Relaxed structures: NiRe on amorphous Al2O3

The learned potential PET-MAD made the oxide and the electrode by melting and quenching. DFT then relaxed the atoms toward forces of 0.1 eV/Å.

A periodic stack of oxide and electrode (Al58Ni48O87Re47), relaxed in r2SCAN:
240
Lattice="10.5 0 0 0 10.5 0 0 0 27.7541" pbc="T T T"
O 9.331 2.357 0.137
O 9.513 5.709 0.304
O 1.246 6.693 0.342
Al 2.074 2.925 0.471
O 4.836 10.211 0.452
O 6.967 6.656 0.605
O 9.303 8.289 0.645
Al 8.839 10.105 0.584
O 3.849 2.539 0.737
Al 5.163 1.328 0.794
O 0.625 3.899 0.998
O 2.315 9.365 1.083
Al 5.567 5.77 1.198
O 1.443 1.402 1.439
O 3.942 6.306 1.521
Al 0.383 5.553 1.588
Al 7.885 7.775 1.563
O 7.335 9.376 1.653
Al 9.528 2.322 1.923
O 8.96 0.629 2.058
O 6.208 1.417 2.217
O 8.176 3.422 2.459
O 6.198 5.026 2.62
O 1.578 6.043 2.847
Al 2.488 9.438 2.808
Al 7.303 0.094 2.903
Al 8.058 5.125 3.133
O 9.797 5.483 3.11
Al 3.229 6.417 3.097
Al 1.373 1.204 3.221
O 7.82 7.037 3.178
O 0.08 2.463 3.381
Al 6.828 2.626 3.368
O 0.845 9.928 3.435
O 3.105 0.455 3.485
O 3.212 8.077 3.745
O 3.757 5.141 4.165
O 7.65 1.312 4.268
Al 5.582 4.928 4.285
Al 0.508 6.044 4.273
O 6.559 9.445 4.257
O 5.453 3.143 4.383
Al 7.025 7.747 4.588
O 7.5 4.585 4.735
O 5.738 6.577 4.97
O 1.673 1.775 5.068
Al 0.394 2.978 5.062
O 0.8 7.563 5.061
Al 0.549 9.3 5.058
O 1.113 4.637 5.241
Al 3.004 0.663 5.276
Al 3.015 8.149 5.594
Al 2.861 4.873 5.724
O 4.682 0.882 5.802
Al 8.533 1.035 5.751
O 2.161 9.673 5.822
Al 5.853 10.018 5.85
O 9.663 10.1 5.772
O 9.352 2.647 5.934
Al 5.09 2.612 6.058
O 7.726 7.906 6.194
O 4.713 8.67 6.201
Al 8.022 3.898 6.3
O 3.312 6.532 6.304
O 3.632 3.51 6.436
Al 5.08 6.963 6.627
O 7.361 0.042 6.694
O 6.646 2.924 6.781
Al 8.763 9.153 7.085
O 8.705 5.193 7.173
O 6.189 6.238 7.693
Al 7.98 6.72 7.673
O 9.716 7.694 7.66
Ni 2.589 2.969 8.248
Ni 10.456 2.49 8.461
Ni 6.216 2.574 8.688
Ni 0.723 6.78 8.662
Ni 1.929 10.127 8.691
Ni 7.649 0.299 8.775
Ni 9.101 4.723 9.026
Ni 2.841 5.328 8.954
Ni 4.808 9.521 9.202
Ni 5.277 5.537 9.325
Ni 8.791 8.414 9.335
Ni 10.107 0.23 9.428
Ni 2.895 7.872 9.429
Re 3.816 1.082 9.492
Re 8.484 2.461 9.895
Re 1.476 1.661 10.191
Re 4.104 3.43 10.204
Re 0.76 4.127 10.159
Ni 0.648 8.649 10.239
Ni 5.011 7.601 10.527
Re 6.854 9.167 10.493
Ni 6.539 4.044 10.592
Re 7.37 6.529 10.646
Ni 9.956 6.601 10.635
Re 6.134 1.29 10.683
Ni 2.619 9.765 10.908
Re 2.048 6.205 11.001
Ni 8.637 0.48 11.256
Re 8.886 4.424 11.457
Ni 9.07 8.725 11.708
Re 4.479 5.462 11.837
Ni 4.803 9.863 11.825
Ni 3.424 1.419 11.907
Re 0.423 10.478 12.075
Re 2.413 3.732 12.223
Re 10.402 2.476 12.275
Re 3.523 7.88 12.427
Re 7.559 2.421 12.493
Ni 5.195 2.967 12.477
Ni 0.352 5.213 12.601
Re 0.788 7.841 12.729
Re 6.521 7.814 12.734
Ni 6.774 5.158 12.768
Ni 8.826 6.543 12.802
Ni 6.972 10.251 12.75
Ni 2.517 9.963 13.311
Ni 2.521 5.912 13.571
Ni 1.783 1.672 13.772
Re 9.026 0.843 13.944
Ni 9.144 3.786 14.083
Ni 4.224 1.277 14.24
Ni 4.919 6.544 14.219
Re 8.528 8.723 14.16
Re 4.093 4.083 14.311
Re 4.749 9.251 14.335
Ni 6.629 3.516 14.441
Ni 6.53 0.96 14.658
Re 1.152 4.057 14.69
Ni 2.511 8.022 14.73
Re 0.423 9.697 14.78
Re 7.766 5.94 14.928
Re 0.166 6.593 14.866
Re 0.056 1.989 15.713
Re 6.545 8.067 15.721
Re 2.628 0.008 15.899
Ni 8.021 2.265 15.922
Re 2.892 2.558 15.983
Re 3.129 5.82 16.148
Re 5.644 5.082 16.199
Re 5.467 2.486 16.381
Re 9.251 4.452 16.485
Re 8.121 10.282 16.475
Ni 5.47 10.389 16.523
Re 9.226 7.921 16.596
Re 4.008 8.254 16.831
Re 1.316 7.834 16.905
Re 1.149 4.297 17.369
Re 0.109 10.154 17.433
Ni 7.183 3.699 17.723
Re 7.61 6.178 17.674
Ni 3.785 3.937 17.831
Ni 3.988 1.298 18.021
Re 1.515 1.87 18.024
Re 9.381 2.024 17.977
Ni 10.285 6.224 18.096
Ni 5.052 6.462 18.098
Re 6.902 8.63 18.113
Re 6.744 1.281 18.219
Re 2.594 9.722 18.288
Re 2.356 6.202 18.491
Ni 4.969 9.771 18.825
Ni 9.162 4.254 18.986
Ni 8.73 10.02 19.018
Ni 0.485 8.424 19.152
Ni 0.436 0.458 19.669
Al 7.073 5.726 20.11
O 6.576 1.813 20.329
O 2.563 5.876 20.518
O 10.326 7.482 20.675
O 8.25 4.336 20.836
O 5.693 4.659 20.848
O 7.352 7.25 21.141
O 8.479 9.776 21.097
Al 7.25 0.5 21.335
Al 4.168 5.512 21.258
Al 6.801 3.253 21.444
Al 1.117 6.529 21.379
Al 8.929 8.112 21.493
O 4.619 7.047 22.072
Al 6.019 8.127 22.058
O 5.878 9.984 22.115
Al 8.999 4.678 22.408
O 0.162 5.38 22.412
O 7.785 1.837 22.464
O 1.84 7.481 22.653
O 3.529 4.854 22.8
O 7.288 4.734 23.077
Al 4.857 0.476 23.235
O 5.067 2.309 23.169
O 9.434 7.689 23.195
O 9.702 3.536 23.526
Al 3.261 6.656 23.545
O 3.194 0.373 23.588
O 6.789 7.705 23.603
Al 3.626 3.362 23.742
Al 8.773 2.13 23.912
Al 6.476 5.973 24.008
Al 0.604 7.545 24.049
O 1.888 3.167 24.093
Al 0.726 4.599 24.071
O 3.594 8.256 24.451
O 0.872 9.286 24.53
O 1.633 6.077 24.597
Al 8.346 7.765 24.643
O 4.851 6.095 24.688
Al 2.592 9.695 24.67
O 5.713 0.406 24.842
O 10.119 1.26 24.794
Al 5.792 2.168 25.024
O 8.391 9.521 25.054
O 7.553 2.266 25.152
O 4.431 3.266 25.347
Al 0.89 2.414 25.367
O 7.573 6.271 25.418
Al 10.049 10.077 25.43
O 9.956 7.465 25.641
Al 4.782 7.615 25.578
O 0.169 3.984 25.816
Al 6.848 9.993 25.883
O 6.074 8.515 26.206
O 2.63 10.014 26.43
O 1.678 1.885 26.804
O 7.995 4.04 26.938
Al 7.746 2.244 26.982
Al 7.217 5.549 26.955
O 3.749 7.508 27.03
O 5.903 2.257 27.125
Al 4.465 3.582 27.099
O 7.703 0.397 27.163
O 10.374 10.225 27.191
Al 9.764 4.04 27.336
Al 10.218 7.203 27.337
O 2.884 4.468 27.389
O 5.529 4.97 27.402
Al 3.626 9.191 27.633
Al 1.503 0.27 27.719
Al 2.872 6.173 27.745

A periodic stack of oxide and electrode (Al58Ni48O87Re47), relaxed in r2SCAN:
240
Lattice="10.5 0 0 0 10.5 0 0 0 27.9499" pbc="T T T"
O 9.671 0.149 0.08
O 6.882 1.675 0.363
O 2.173 0.908 0.493
O 6.605 6.776 0.547
O 1.949 8.997 0.583
Al 8.012 0.395 0.879
Al 1.879 7.131 0.873
O 3.788 7.082 1.019
Al 0.097 9.207 0.953
O 4.841 2.839 1.139
O 10.458 2.425 1.247
Al 6.63 3.402 1.158
Al 1.113 3.938 1.403
O 0.238 7.577 1.729
O 1.783 5.67 1.92
Al 2.324 10.315 1.924
O 10.072 4.62 2.153
O 6.242 4.886 2.24
Al 6.912 6.506 2.352
O 7.644 3.005 2.539
Al 9.377 3.04 2.464
O 0.611 10.186 2.481
O 8.37 10.459 2.492
Al 3.817 2.603 2.568
O 2.323 3.459 2.609
Al 4.075 7.419 2.742
Al 10.339 6.238 2.809
O 3.366 0.942 2.999
O 3.303 8.982 3.049
O 8.527 6.607 3.144
O 5.809 7.722 3.104
Al 9.757 0.273 3.481
Al 2.275 4.963 3.641
Al 6.518 3.91 3.827
O 9.714 2.036 3.874
O 4.778 3.263 3.923
O 3.727 6.046 3.853
Al 3.841 10.254 4.198
O 0.909 5.946 4.296
O 5.604 10.252 4.605
O 6.501 5.558 4.734
Al 6.073 8.546 4.708
O 8.895 4.535 4.882
Al 8.238 6.172 4.935
O 7.06 2.646 5.046
O 2.264 3.67 5.109
O 9.686 10.068 5.115
Al 8.823 2.87 5.214
Al 4.851 5.996 5.302
O 7.564 7.99 5.337
Al 6.261 1.174 5.632
Al 3.968 3.313 5.587
O 4.743 7.766 5.686
O 3.073 10.04 5.772
O 9.656 6.945 5.9
Al 9.103 8.593 5.925
O 4.623 1.726 6.138
Al 0.749 6.195 6.086
O 9.984 2.178 6.422
Al 1.085 3.155 6.383
O 4.438 4.755 6.375
O 7.568 0.585 6.551
Al 9.276 0.527 6.73
Al 3.346 8.476 6.697
O 1.966 7.339 6.752
O 0.631 4.706 7.035
Al 3.432 0.758 7.144
O 2.235 2.097 7.204
O 9.469 9.389 7.462
Ni 3.706 9.665 8.807
Ni 0.347 4.081 8.926
Re 1.887 7.967 8.959
Ni 5.23 7.77 9.139
Ni 4.924 1.341 9.226
Ni 9.31 2.111 9.179
Re 2.421 2.553 9.237
Ni 5.809 5.47 9.295
Ni 10.405 6.399 9.324
Re 10.067 8.909 9.303
Ni 6.837 3.147 9.432
Ni 7.492 8.605 9.538
Ni 1.532 0.139 9.655
Ni 3.181 5.744 9.656
Ni 7.414 0.655 9.996
Ni 8.22 5.169 9.953
Re 4.457 3.639 10.087
Re 3.54 7.95 10.835
Re 5.248 9.944 10.756
Re 0.505 2.398 10.916
Re 9.628 0.263 10.968
Re 6.553 6.894 11.143
Re 10.338 4.797 11.18
Re 9.217 7.407 11.247
Re 3.551 1.559 11.347
Ni 8.433 2.909 11.271
Ni 2.353 4.129 11.279
Ni 6.086 1.996 11.414
Re 1.111 8.876 11.416
Ni 6.288 4.438 11.491
Ni 1.54 6.418 11.482
Re 7.461 9.316 11.909
Ni 1.546 0.573 12.144
Re 4.129 5.844 12.075
Ni 8.283 5.283 12.368
Ni 3.412 9.687 12.527
Re 4.433 3.342 13.034
Re 8.208 1.025 13.104
Re 5.373 8.109 13.119
Re 5.495 0.507 13.223
Ni 1.665 2.835 13.193
Ni 9.836 3.518 13.185
Re 9.808 9.056 13.214
Ni 0.022 1.212 13.616
Re 7.025 3.205 13.576
Ni 2.096 5.092 13.576
Ni 6.183 5.673 13.594
Re 10.333 6.245 13.562
Re 2.178 7.617 13.571
Ni 7.992 7.343 13.819
Re 3.194 1.163 14.17
Ni 1.446 9.87 14.294
Re 7.133 9.675 14.589
Ni 8.48 4.83 14.682
Re 3.99 6.294 14.744
Re 3.902 9.265 14.972
Ni 9.046 2.351 15.174
Ni 9.505 10.441 15.309
Re 3.026 3.485 15.358
Re 0.475 3.971 15.407
Ni 5.483 4.278 15.401
Re 5.824 1.707 15.528
Re 10.338 8.078 15.485
Re 6.191 7.326 15.725
Re 1.021 1.359 15.942
Re 1.584 6.216 15.959
Ni 7.503 3.51 16.506
Re 8.814 6.195 16.549
Ni 5.643 9.778 16.579
Re 3.593 1.032 16.71
Re 1.876 9.254 16.717
Re 7.832 0.892 16.811
Re 8.172 8.747 16.886
Ni 3.843 5.168 17.032
Re 3.82 7.66 17.095
Re 10.029 2.535 17.578
Re 6.356 5.655 17.57
Ni 10.141 10.202 17.587
Re 5.238 3.208 17.688
Re 2.218 3.27 17.761
Ni 0.088 4.956 17.768
Ni 0.025 7.493 17.97
Ni 5.779 0.912 18.232
Ni 1.654 0.761 18.346
Ni 6.026 8.25 18.273
Ni 3.89 9.813 18.4
Ni 8.37 4.515 18.515
Re 2.165 6.11 18.496
Ni 7.711 2.255 18.757
Re 8.043 7.07 18.819
Ni 7.668 10.136 18.931
Ni 4.623 6.528 19.112
Ni 2.034 8.432 19.095
Ni 3.73 1.715 19.155
Re 3.775 4.281 19.439
Al 3.095 10.217 20.755
O 7.869 7.435 20.883
O 4.46 1.101 20.965
O 1.893 8.932 21
O 7.311 10.348 20.966
Al 8.721 1.308 21.241
O 9.884 2.612 21.321
O 4.357 3.746 21.34
O 9.757 10.334 21.368
O 2.056 1.069 21.606
Al 8.484 9.017 21.586
O 4.503 9.213 21.623
Al 5.693 0.047 21.67
Al 3.443 2.247 21.889
Al 7.255 6.244 21.998
O 5.414 6.386 22.038
Al 0.552 9.324 21.989
Al 0.838 2.284 22.138
O 7.073 4.446 22.338
O 9.922 8.017 22.354
O 2.098 3.505 22.476
Al 5.293 4.662 22.452
Al 4.461 7.79 22.624
O 8.148 1.694 23.045
O 5.89 0.578 23.306
O 7.968 9.246 23.289
Al 8.032 3.414 23.493
O 7.797 6.644 23.608
O 3.839 2.123 23.669
O 3.029 7.724 23.692
O 0.956 9.675 23.728
O 0.531 1.918 23.895
Al 9.074 7.888 23.942
Al 3.038 3.663 23.962
Al 7.549 0.273 24.124
O 4.586 4.587 24.095
O 5.399 8.118 24.109
O 9.413 4.096 24.389
Al 1.548 8.201 24.511
Al 4.925 1.124 24.744
Al 0.301 0.433 24.794
O 0.078 7.294 24.854
Al 6.723 7.297 24.882
Al 0.327 3.279 24.981
O 7.111 3.545 25.062
O 9.137 0.022 25.235
O 1.897 4.149 25.208
Al 3.988 8.602 25.159
O 3.845 10.364 25.354
O 6.44 0.29 25.614
O 8.091 8.103 25.634
Al 5.499 4.244 25.695
O 6.353 5.939 25.976
O 2.385 8.575 26.009
O 4.894 2.535 26.141
O 1.229 0.663 26.248
Al 8.575 3.835 26.163
O 9.992 2.754 26.468
Al 10.402 6.823 26.559
O 5.073 8.167 26.604
O 9.143 5.588 26.716
Al 8.817 9.457 26.677
Al 2.42 4.782 26.837
O 4.161 5.213 26.854
Al 5.869 9.744 26.939
Al 2.638 10.231 27.004
O 1.455 6.254 27.241
Al 7.532 5.892 27.321
O 10.012 8.32 27.362
O 7.338 4.149 27.621
Al 4.92 6.705 27.64
Al 0.627 1.699 27.709
Al 5.148 1.74 27.735
O 4.553 0.088 27.779
O 1.736 3.519 27.771
O 7.387 9.57 27.796

A periodic stack of oxide and electrode (Al58Ni48O87Re47), relaxed in r2SCAN:
240
Lattice="10.5 0 0 0 10.5 0 0 0 27.8292" pbc="T T T"
O 8.523 8.617 0.016
O 6.155 0.294 0.302
O 8.493 1.876 0.32
O 5.916 7.635 0.322
O 0.558 10.47 0.391
Al 6.802 9.124 0.502
Al 6.682 6.125 0.722
Al 9.569 7.428 0.822
Al 9.993 1.22 0.987
Al 3.625 6.288 1.346
Al 1.907 9.183 1.319
Al 2.611 1.802 1.539
O 5.232 5.36 1.555
Al 7.3 1.079 1.7
O 8.21 6.576 1.681
O 0.569 7.901 1.752
O 0.819 2.101 1.983
O 6.371 2.456 2.231
O 3.553 3.069 2.249
O 3.273 7.929 2.183
O 7.153 9.727 2.16
O 2.576 0.135 2.282
O 2.4 5.462 2.432
O 9.067 0.929 2.483
Al 5.478 3.872 2.693
Al 1.164 6.643 2.949
O 10.171 5.726 3.402
Al 8.345 6.075 3.366
Al 10.327 1.558 3.475
Al 2.797 3.963 3.584
O 7.126 4.759 3.678
Al 7.06 9.171 3.795
Al 2.432 0.466 4.034
Al 3.635 8.115 3.996
O 4.457 4.42 4.136
O 8.06 7.673 4.137
O 5.477 8.383 4.183
O 1.831 7.557 4.322
O 0.677 0.267 4.417
O 2.715 2.129 4.546
O 9.931 2.862 4.531
Al 10.338 4.592 4.831
O 3.368 9.748 4.848
O 7.411 10.493 4.836
O 1.62 4.556 4.863
Al 7.339 4.398 5.435
O 8.796 5.553 5.469
O 4.064 6.875 5.526
O 5.294 1.868 5.719
Al 4.502 5.163 5.723
Al 8.578 7.37 5.821
Al 5.482 7.88 5.893
O 10.062 8.325 5.885
Al 6.837 1.188 5.952
O 7.821 2.775 6.035
Al 1.259 7.643 5.987
Al 0.211 10.024 6.026
Al 3.696 2.245 6.057
Al 9.542 2.442 6.309
O 6.113 5.216 6.379
O 3.463 3.966 6.609
O 7.107 7.947 6.621
O 10.439 3.922 6.704
O 1.702 9.203 6.695
Al 3.34 9.895 6.697
Al 1.696 4.483 6.766
O 10.034 0.873 6.853
O 1.405 6.23 6.944
O 4.902 9.124 7.058
O 2.953 1.054 7.163
O 7.125 0.389 7.488
Al 6.702 9.238 7.857
Ni 9.279 4.756 8.407
Ni 6.438 5.284 8.515
Ni 0.365 6.769 8.566
Ni 4.098 3.923 8.693
Ni 0.844 3.24 8.793
Ni 10.382 0.835 8.94
Ni 2.2 5.45 9.032
Ni 6.399 2.904 9.126
Ni 4.716 10.017 9.246
Re 2.415 1.145 9.283
Ni 7.218 0.692 9.443
Ni 4.389 6.326 9.486
Re 8.78 6.889 9.706
Ni 9.343 9.318 9.782
Ni 8.928 2.445 9.888
Ni 2.554 8.02 9.985
Ni 6.986 8.776 10.053
Re 7.859 4.479 10.379
Re 4.509 1.788 10.522
Re 2.49 3.392 10.545
Re 0.046 4.851 10.641
Re 5.148 4.402 10.765
Re 0.383 7.564 10.875
Ni 4.777 8.127 10.889
Ni 0.446 2.101 11.009
Re 0.931 10.199 11.021
Re 6.71 6.625 11.106
Re 3.397 10.074 11.29
Re 2.691 5.775 11.359
Ni 5.868 10.359 11.355
Re 8.73 0.384 11.564
Re 6.862 2.22 11.612
Ni 8.491 8.334 11.976
Re 9.014 5.847 12.428
Ni 2.535 1.799 12.56
Ni 2.768 7.806 12.602
Re 9.034 3.183 12.712
Ni 6.827 4.584 12.723
Re 4.79 6.259 12.726
Re 1.071 3.854 12.784
Ni 0.831 6.358 13.041
Ni 0.406 8.677 13.04
Re 4.401 3.542 13.07
Re 0.139 0.924 13.25
Re 5.037 8.856 13.337
Re 6.919 0.074 13.45
Ni 4.6 0.995 13.527
Ni 7.054 6.921 13.627
Re 2.439 9.935 13.644
Ni 8.954 9.64 13.892
Ni 2.863 5.638 14.016
Re 6.582 2.597 14.207
Re 9.436 7.321 14.64
Ni 2.49 3.452 14.71
Re 8.404 4.913 14.759
Ni 8.633 1.306 14.885
Re 10.368 3.054 15.031
Re 5.828 4.998 15.094
Ni 4.402 7.114 15.159
Re 1.913 7.795 15.219
Ni 0.337 9.725 15.231
Re 2.153 1.188 15.364
Re 0.711 5.406 15.412
Re 6.727 8.45 15.387
Re 4.151 9.58 15.712
Ni 4.575 2.829 15.837
Re 6.19 0.662 15.966
Re 8.567 9.796 16.367
Re 3.449 5.159 16.498
Re 7.633 2.922 16.641
Re 10.486 1.169 16.737
Ni 8.121 6.553 16.854
Re 10.414 7.715 16.971
Re 1.688 3.24 17.102
Ni 1.699 9.825 17.12
Re 9.56 4.413 17.304
Re 3.641 0.988 17.395
Re 5.674 7.269 17.355
Re 5.878 4.621 17.541
Re 3.242 7.908 17.552
Re 1.477 5.892 17.907
Ni 5.401 9.748 18.005
Ni 5.818 2.033 18.093
Ni 7.681 0.6 18.154
Ni 3.844 3.361 18.245
Ni 7.642 8.566 18.209
Ni 9.922 9.806 18.39
Ni 9.243 2.29 18.529
Ni 1.535 1.283 18.71
Ni 3.925 5.849 18.942
Ni 9.604 6.224 18.927
Ni 6.948 6.146 19.076
Ni 1.222 8.1 19.078
Re 0.75 3.745 19.178
Ni 2.982 9.759 19.204
Al 8.3 10.083 20.364
O 0.147 8.935 20.537
O 2.098 0.567 20.556
Al 8.253 2.18 20.927
O 9.491 6.159 20.876
O 3.537 6.381 20.905
O 9.528 0.815 21.041
O 1.353 2.913 21.01
O 6.83 6.139 20.981
Al 3.519 8.149 20.958
O 4.632 1.471 21.146
O 6.966 3.498 21.129
O 7.119 0.689 21.181
O 5.261 8.839 21.216
Al 0.574 10.499 21.235
Al 2.906 1.99 21.395
O 3.703 3.716 21.543
Al 8.161 5.003 21.483
Al 9.73 7.78 21.477
O 8.138 8.625 21.497
Al 5.357 3.053 21.632
Al 6.593 7.726 21.627
Al 5.548 0.067 21.673
O 9.267 3.533 21.676
Al 2.945 5.215 22.088
Al 0.373 3.459 22.31
O 1.154 5.051 22.634
O 3.019 8.154 22.822
O 0.8 10.226 22.94
O 0.105 7.636 23.064
O 2.881 1.537 23.202
O 8.521 5.677 23.196
O 6.109 7.398 23.337
O 5.318 0.024 23.423
O 5.441 2.884 23.408
Al 10.329 5.968 23.505
O 3.884 5.54 23.624
O 0.408 2.586 23.834
Al 4.31 7.28 23.76
Al 1.465 8.667 23.838
Al 1.436 0.959 24.089
Al 4.441 1.551 24.146
Al 7.229 6.321 24.289
Al 4.891 4.226 24.473
O 6.19 5.188 24.999
Al 5.544 9.688 25.005
O 2.054 9.959 24.986
O 0.015 5.287 25.116
O 3.789 3.053 25.241
O 1.869 7.258 25.31
O 4.458 8.218 25.286
Al 0.215 3.351 25.457
O 8.352 6.919 25.543
O 4.727 0.614 25.694
O 7.082 9.384 25.677
O 10.177 9.329 25.753
O 1.207 1.626 25.927
Al 8.61 8.675 26.04
O 9.119 3.601 26.167
Al 2.61 2.681 26.445
Al 9.037 5.458 26.409
Al 3.12 7.898 26.42
Al 1.331 5.908 26.452
Al 1.072 10.095 26.509
O 1.547 4.08 26.557
O 6.115 2.776 26.859
Al 5.167 1.405 27.209
Al 7.716 3.202 27.216
O 10.296 6.286 27.453
O 2.918 6.433 27.503
O 2.421 9.124 27.453
O 7.656 5.004 27.557
O 3.384 1.796 27.759

A periodic stack of oxide and electrode (Al58Ni48O87Re47), relaxed in r2SCAN:
240
Lattice="10.5 0 0 0 10.5 0 0 0 27.4541" pbc="T T T"
O 7.84 3.208 0.088
O 8.868 5.789 0.152
O 8.152 0.463 0.266
Al 4.821 5.196 0.451
O 5.196 3.403 0.682
O 5.834 6.57 0.729
Al 7.614 7.035 0.664
O 3.091 5.427 0.907
O 3.739 8.516 0.922
O 4.499 0.739 1.067
Al 2.151 7.573 1.212
Al 0.757 2.183 1.26
Al 2.872 10.191 1.283
O 0.635 6.395 1.363
O 7.026 8.618 1.544
Al 6.803 3.235 1.552
O 1.562 3.595 1.835
Al 5.286 8.087 1.849
O 1.488 9.124 1.942
Al 8.481 0.74 1.955
O 2.056 1.18 1.986
O 9.821 1.918 2.267
O 6.904 1.569 2.359
O 8.273 6.675 2.37
Al 2.103 5.195 2.517
O 9.219 9.813 2.603
Al 5.303 0.78 2.69
O 6.718 4.487 2.698
Al 9.988 6.275 2.752
O 2.712 6.893 2.859
Al 8.189 8.428 2.942
O 5.074 9.572 2.954
Al 2.669 2.58 3.099
O 5.488 7.203 3.448
O 3.31 4.243 3.466
Al 0.487 9.181 3.456
O 4.195 1.764 3.639
O 0.556 5.244 3.722
Al 6.546 5.81 3.821
O 9.83 7.757 3.769
Al 10.397 1.673 3.922
O 1.41 2.434 4.396
O 0.349 0.084 4.513
Al 3.061 7.464 4.508
Al 5.698 8.953 4.537
O 7.478 8.506 4.599
O 8.875 1.553 4.734
O 1.595 8.399 4.72
O 5.909 0.293 5.01
Al 3.885 4.612 5.105
O 7.884 5.874 5.115
O 5.555 5.106 5.22
Al 4.618 1.704 5.429
O 2.696 5.924 5.44
Al 8.879 7.425 5.402
Al 7.311 1.327 5.46
Al 0.963 5.301 5.476
O 4.211 8.531 5.46
O 6.233 2.672 5.663
Al 9.798 0.219 6.003
O 3.546 3.122 5.954
Al 7.021 4.334 6.01
Al 1.966 2.213 6.139
O 10.437 6.575 6.12
O 3.213 0.723 6.178
O 9.72 8.928 6.24
Al 0.793 8.133 6.282
O 0.96 3.9 6.59
O 8.161 0.433 6.718
O 8.501 3.6 6.704
O 0.37 1.475 6.899
Al 3.552 9.578 6.884
O 2.054 8.668 7.334
Al 10.029 3.113 7.513
Ni 7.522 3.439 8.4
Re 7.386 10.373 8.363
Ni 1.279 4.76 8.629
Ni 5.123 9.848 8.739
Ni 2.144 7.524 8.902
Ni 4.576 7.61 8.925
Ni 5.181 3.689 9.197
Ni 6.829 8.196 9.259
Re 1.103 1.11 9.484
Ni 3.969 1.362 9.461
Ni 9.357 4.484 9.543
Re 6.392 1.6 9.593
Ni 9.12 7.234 9.567
Ni 9.059 1.909 9.712
Ni 6.352 5.826 9.744
Re 3.553 5.646 9.828
Ni 2.824 3.336 9.871
Re 0.746 9.156 10.04
Ni 3.151 9.664 10.107
Re 8.835 9.824 10.222
Re 0.676 5.997 10.53
Re 0.548 3.253 10.708
Re 7.261 3.698 10.811
Ni 6.322 9.88 10.973
Re 5.062 7.314 11.314
Ni 7.559 7.676 11.433
Re 2.585 1.407 11.533
Ni 8.698 5.609 11.47
Re 4.867 4.426 11.581
Re 2.572 7.442 11.557
Re 10.294 0.88 11.726
Ni 7.686 1.324 11.684
Ni 5.07 1.719 11.719
Re 10.044 7.889 11.764
Ni 2.323 4.765 11.956
Re 4.357 9.704 12.261
Ni 9.158 3.068 12.41
Re 1.685 9.723 12.493
Ni 8.075 9.594 12.641
Ni 0.001 5.072 12.796
Re 6.626 5.692 12.812
Ni 1.15 2.898 13.071
Ni 6.529 3.006 13.174
Ni 3.767 3.251 13.441
Re 6.263 0.545 13.647
Re 3.989 6.08 13.623
Ni 8.714 7.086 13.648
Re 1.084 7.197 13.744
Re 6.15 8.085 13.656
Ni 8.927 1.008 13.835
Ni 10.064 9.417 13.787
Ni 3.467 0.81 13.851
Ni 8.394 4.539 14.063
Re 3.435 8.511 14.238
Ni 0.946 0.901 14.308
Ni 1.816 4.818 14.379
Re 6.096 4.581 15.077
Ni 7.835 9.412 15.114
Re 10.158 2.974 15.256
Re 10.121 5.65 15.301
Ni 1.382 9.259 15.277
Re 7.623 2.328 15.407
Ni 2.21 2.664 15.372
Re 4.854 2.068 15.519
Re 5.278 9.814 15.572
Ni 9.869 8.079 15.735
Re 3.687 4.582 15.868
Re 7.511 6.914 15.857
Re 4.894 6.991 15.922
Re 1.983 6.821 16.137
Re 9.816 0.23 16.166
Re 2.86 0.483 16.282
Re 8.241 4.562 16.677
Re 1.106 4.36 17.099
Re 3.298 8.71 17.18
Re 7.473 0.461 17.259
Re 0.936 1.74 17.408
Re 6.162 2.878 17.542
Re 6.373 8.593 17.477
Ni 9.07 2.428 17.576
Re 0.772 9.106 17.624
Ni 4.971 0.57 17.739
Re 5.902 5.391 17.733
Re 10.283 6.561 17.708
Ni 8.771 8.788 17.697
Re 3.385 2.694 17.759
Re 3.346 5.258 18.18
Ni 7.863 6.658 18.456
Ni 2.641 0.268 18.699
Ni 9.654 0.354 18.724
Ni 2.052 7.214 18.813
Ni 4.646 7.386 18.77
Ni 7.313 1.73 19.28
Ni 4.899 3.886 19.511
O 9.444 6.404 19.714
Ni 6.068 6.052 20.02
Al 9.797 8.193 20.056
O 10.342 0.734 20.546
O 2.837 0.49 20.633
O 0.96 8.454 20.905
Al 1.234 10.241 20.875
Al 9.358 5.226 21.042
O 7.687 2.159 21.147
O 7.526 4.873 21.191
Al 3.597 1.893 21.324
Al 9.398 1.936 21.343
O 10.128 3.574 21.291
O 8.664 8.588 21.287
O 4.995 3.106 21.406
O 0.881 5.855 21.515
O 6.116 7.332 21.803
O 2.589 3.289 21.86
Al 6.705 3.397 21.982
Al 1.129 4.202 22.016
Al 1.883 7.269 22.014
O 3.375 8.432 22.264
Al 4.03 4.302 22.436
O 3.422 5.946 22.364
Al 7.349 8.671 22.353
Al 7.296 6.098 22.643
O 9.079 5.911 22.678
Al 4.592 7.221 22.749
O 1.433 10.453 22.697
O 4.021 1.031 22.937
Al 3.123 9.995 23.032
O 6.81 10.15 22.979
O 9.382 1.259 23.061
O 5.997 4.913 23.091
O 6.59 2.346 23.569
Al 7.692 0.943 23.656
O 0.763 4.535 23.715
Al 10.4 6.141 23.794
O 1.115 7.484 23.763
O 7.506 7.562 23.794
Al 0.338 0.656 23.856
Al 4.921 2.021 24.126
O 4.22 3.643 24.1
O 5.009 6.918 24.473
O 3.146 9.351 24.716
O 1.076 2.031 24.75
Al 5.215 5.102 24.816
Al 0.339 3.633 25.138
Al 1.523 8.543 25.216
Al 6.594 7.475 25.307
O 0.605 10.102 25.266
O 8.035 0.636 25.38
O 9.711 5.941 25.377
O 9.144 3.298 25.487
O 4.757 1.255 25.743
O 6.795 5.496 25.673
O 5.79 9.235 25.994
Al 4.197 9.989 26.011
Al 1.451 1.058 26.228
Al 8.329 4.747 26.257
O 4.165 4.919 26.264
O 0.989 4.61 26.516
Al 8.715 1.871 26.63
O 7.828 8.048 26.568
Al 7.441 9.813 26.552
O 1.351 7.556 26.71
O 2.661 10.442 26.941
O 2.684 2.559 26.95
Al 2.614 4.337 27.007
Al 0.088 6.194 26.979
O 0.063 1.678 27.178
Al 4.329 2.032 27.338
